Relaxed point defects in Y2Zr2O7 (Fd-3m)

Each is one defect in a periodic cell, named by the atoms that it adds and removes. Nearby atoms may have rearranged, and its site needn't be the most stable one. Unless it was free, the lattice is the bulk crystal's, which may come from another functional.

One interstitial F atom (FO56Y16Zr16, atomic moments summing to 0.6 μB), loosely relaxed in r2SCAN:
89
Lattice="0 10.4928 0 -10.4928 0 0 0 0 10.4928" pbc="T T T"
Y -5.294 5.143 0.022
Zr -4.923 10.421 0.003
Zr -0.133 5.218 0.091
O -6.321 9.025 0.744
O -7.548 1.156 1.124
O -1.356 3.753 1.098
F -9.899 1.504 1.244
O -6.907 6.453 1.185
O -6.119 1.148 1.278
O -3.624 1.26 1.315
O -3.986 3.762 1.274
O -3.989 6.459 1.269
O -9.071 8.942 1.301
O -3.764 9.195 1.298
O -9.22 4.344 1.385
O -1.049 6.627 1.415
O -6.571 3.799 1.672
O -1.07 9.587 1.865
Y -5.245 7.832 2.463
Zr -5.082 2.508 2.584
Y -2.716 5.179 2.6
Zr -7.76 5.184 2.655
Zr -10.479 7.95 2.66
Zr -2.748 10.43 2.685
Y -10.414 2.931 2.838
Y -7.977 10.429 2.861
O -8.937 6.765 3.264
O -1.36 1.108 3.848
O -3.993 1.237 3.846
O -6.61 1.687 3.896
O -4.278 3.88 3.887
O -6.408 6.178 3.856
O -6.513 9.135 3.86
O -3.517 9.113 3.941
O -9.245 1.417 4.014
O -1.354 4.043 4.07
O -8.842 4.056 4.058
O -1.074 7.09 4.125
O -3.74 6.467 4.217
O -9.47 9.222 4.208
Y -7.749 7.688 5.068
Zr -0.102 0.205 5.206
Zr -7.931 2.488 5.339
Y -2.715 2.569 5.278
Zr -5.092 5.248 5.253
Zr -2.592 7.797 5.334
Y -5.258 10.491 5.28
Y -0.076 5.191 5.504
O -6.618 3.988 6.001
O -1.146 9.197 6.219
O -6.229 6.54 6.437
O -9.193 0.971 6.545
O -3.939 8.906 6.529
O -3.935 1.224 6.566
O -6.664 1.362 6.572
O -1.235 1.355 6.578
O -3.964 4.076 6.56
O -9.144 6.623 6.551
O -9.163 3.654 6.669
O -1.579 6.54 6.674
O -6.754 9.129 6.811
O -1.282 3.929 7.06
Y -7.696 5.232 7.621
Zr -2.749 5.224 7.793
Zr -5.237 7.811 7.76
Y -2.603 10.428 7.822
Zr -7.76 0.115 7.897
Zr -10.423 2.436 7.851
Y -5.184 2.477 7.892
Y -0.048 7.623 8.064
O -4.073 6.466 8.882
O -8.872 9.127 8.942
O -6.707 6.957 8.98
O -6.347 0.726 9.119
O -9.051 1.34 9.09
O -6.636 3.896 9.106
O -4.2 9.078 9.127
O -3.606 3.869 9.192
O -1.293 9.062 9.235
O -3.834 1.252 9.267
O -9.823 3.879 9.27
O -1.446 6.094 9.25
O -1.217 1.558 9.398
O -9.35 6.6 9.774
Y -10.324 10.32 10.347
Zr -2.729 2.595 10.449
Y -8.113 2.912 10.434
Y -2.749 7.702 10.381
Zr -7.811 7.86 10.449

One interstitial F atom (FO56Y16Zr16, charge +2, atomic moments summing to 0.9 μB), loosely relaxed in r2SCAN:
89
Lattice="0 10.4928 0 -10.4928 0 0 0 0 10.4928" pbc="T T T"
Zr -10.322 5.392 0.022
Y -7.744 2.787 0.128
Y -2.47 7.758 0.116
Zr -5.558 10.477 0.12
O -1.199 3.812 0.492
O -1.708 1.244 1.075
F -9.26 1.16 1.18
O -6.572 6.647 1.214
O -6.935 9.285 1.236
O -3.986 9.478 1.168
O -3.868 3.613 1.278
O -9.189 4.212 1.343
O -3.89 6.574 1.342
O -9.111 6.936 1.256
O -1.148 6.355 1.397
O -6.256 1.381 1.464
O -6.498 4.059 1.63
O -1.118 9.091 1.597
Y -0.321 2.688 2.217
Zr -7.878 5.54 2.376
Zr -2.546 10.381 2.509
Y -5.242 7.935 2.575
Zr -5.173 2.746 2.682
Y -2.739 5.353 2.727
Zr -0.023 7.607 2.674
Y -7.674 0.168 2.917
O -8.605 2.595 3.143
O -3.645 1.485 3.187
O -1.083 0.882 3.705
O -9.498 9.111 3.728
O -8.106 3.723 3.766
O -1.247 3.9 3.774
O -9.288 6.28 3.764
O -6.627 6.243 3.871
O -1.403 6.893 4.011
O -6.493 9.202 3.991
O -3.475 9.286 4.01
O -6.252 1.629 4.135
O -4.252 3.972 4.125
O -4.041 6.681 4.078
O -8.77 0.984 4.841
Y -2.458 2.413 4.984
Zr -5.332 5.425 5.191
Zr -10.442 10.361 5.194
Y -0.151 5.316 5.347
Y -7.953 7.837 5.253
Zr -2.799 7.778 5.407
Y -5.248 10.382 5.427
Zr -7.562 2.49 5.526
O -1.398 9.214 6.06
O -0.914 1.347 6.335
O -6.212 3.853 6.321
O -9.134 3.578 6.387
O -3.864 1.428 6.452
O -9.251 6.509 6.537
O -6.54 6.524 6.492
O -4.007 6.241 6.571
O -1.487 6.666 6.631
O -9.22 9.379 6.635
O -6.62 9.07 6.717
O -6.733 1.186 6.803
O -3.958 8.962 6.8
O -1.501 3.999 6.871
Y -2.461 0.097 7.586
Zr -0.003 2.689 7.751
Y -7.918 5.19 7.841
Zr -5.38 7.663 7.753
Zr -2.612 5.486 7.942
Y -10.452 7.841 7.872
Zr -7.791 10.264 8.038
Y -5.305 2.436 8.062
O -9.363 1.137 8.445
O -3.648 3.945 8.94
O -1.42 1.697 8.952
O -9.521 3.908 9.136
O -6.539 6.556 9.098
O -3.884 6.851 9.077
O -1.455 9.212 9.077
O -6.544 3.877 9.233
O -1.268 6.264 9.234
O -6.218 9.08 9.211
O -9.1 6.549 9.255
O -6.812 1.124 9.386
O -8.98 9.199 9.462
O -4.087 1.137 9.561
Y -0.184 0.119 10.129
Zr -2.722 2.61 10.33
Zr -7.676 7.778 10.325
Y -5.164 5.282 10.479

One interstitial F atom (FO56Y16Zr16, charge -1), loosely relaxed in r2SCAN:
89
Lattice="0 10.4928 0 -10.4928 0 0 0 0 10.4928" pbc="T T T"
Y -5.254 5.104 0.065
Zr -0.048 5.235 0.065
Y -10.431 10.272 0.118
Zr -5.272 10.473 0.192
O -7.233 6.144 0.848
O -1.355 3.796 0.888
O -6.457 8.879 0.931
O -1.479 1.185 1.018
O -9.12 1.202 1.337
F -3.864 1.31 1.298
O -3.941 3.741 1.31
O -9.232 4.105 1.287
O -3.949 6.525 1.302
O -9.133 8.74 1.349
O -3.865 9.335 1.319
O -6.56 3.624 1.633
O -0.771 6.303 1.647
O -1.272 9.016 1.692
O -6.136 0.914 1.873
Y -0.038 2.573 2.43
Zr -2.527 0.01 2.485
Zr -7.817 5.084 2.515
Y -2.627 5.151 2.551
Y -7.894 10.278 2.613
Zr -5.093 2.555 2.67
Zr -10.418 7.805 2.748
Y -5.012 7.898 2.728
O -6.235 5.951 3.486
O -8.996 6.463 3.5
O -0.911 0.697 3.562
O -3.591 1.365 3.739
O -8.764 3.832 3.9
O -1.206 3.923 3.871
O -4.093 3.979 3.908
O -3.473 9.245 3.915
O -9.383 9.092 4.016
O -6.43 9.189 3.983
O -3.712 6.597 4.266
O -1.017 7.063 4.326
O -8.727 1.119 4.444
O -6.082 2.093 4.4
Y -4.981 0.085 5.142
Y -10.238 5.201 5.09
Zr -5.185 5.303 5.119
Zr -10.371 0.074 5.189
Zr -7.776 2.695 5.34
Y -2.61 2.842 5.307
Zr -2.557 7.983 5.33
Y -7.809 8.127 5.432
O -5.884 6.948 6.121
O -0.709 1.658 6.175
O -6.599 4.27 6.227
O -1.274 9.399 6.181
O -9.172 3.725 6.546
O -3.936 4.355 6.541
O -9.179 6.652 6.526
O -3.896 1.449 6.56
O -3.927 9.062 6.551
O -9.169 9.584 6.632
O -1.278 4.233 6.893
O -7.087 1.674 7.006
O -1.997 6.963 6.997
O -6.548 9.436 6.959
Zr -0.067 2.732 7.791
Y -5.226 2.838 7.781
Zr -5.268 7.979 7.783
Y -0.008 8.07 7.799
Y -8.059 5.248 7.937
Zr -2.7 5.314 7.949
Zr -7.922 0.095 8.005
Y -2.843 0.058 7.971
O -6.88 7.145 8.743
O -9.419 1.328 8.832
O -1.671 1.967 8.8
O -4.192 6.554 8.854
O -6.638 3.936 9.179
O -9.568 3.97 9.168
O -3.715 3.953 9.19
O -8.95 9.191 9.209
O -4.336 9.207 9.213
O -1.393 9.229 9.193
O -4.21 1.333 9.388
O -1.625 6.013 9.535
O -9.439 6.619 9.493
O -6.89 0.706 9.667
Y -8.042 2.622 10.429
Zr -2.747 2.571 10.431
Zr -7.901 7.813 10.395
Y -2.821 7.868 10.391
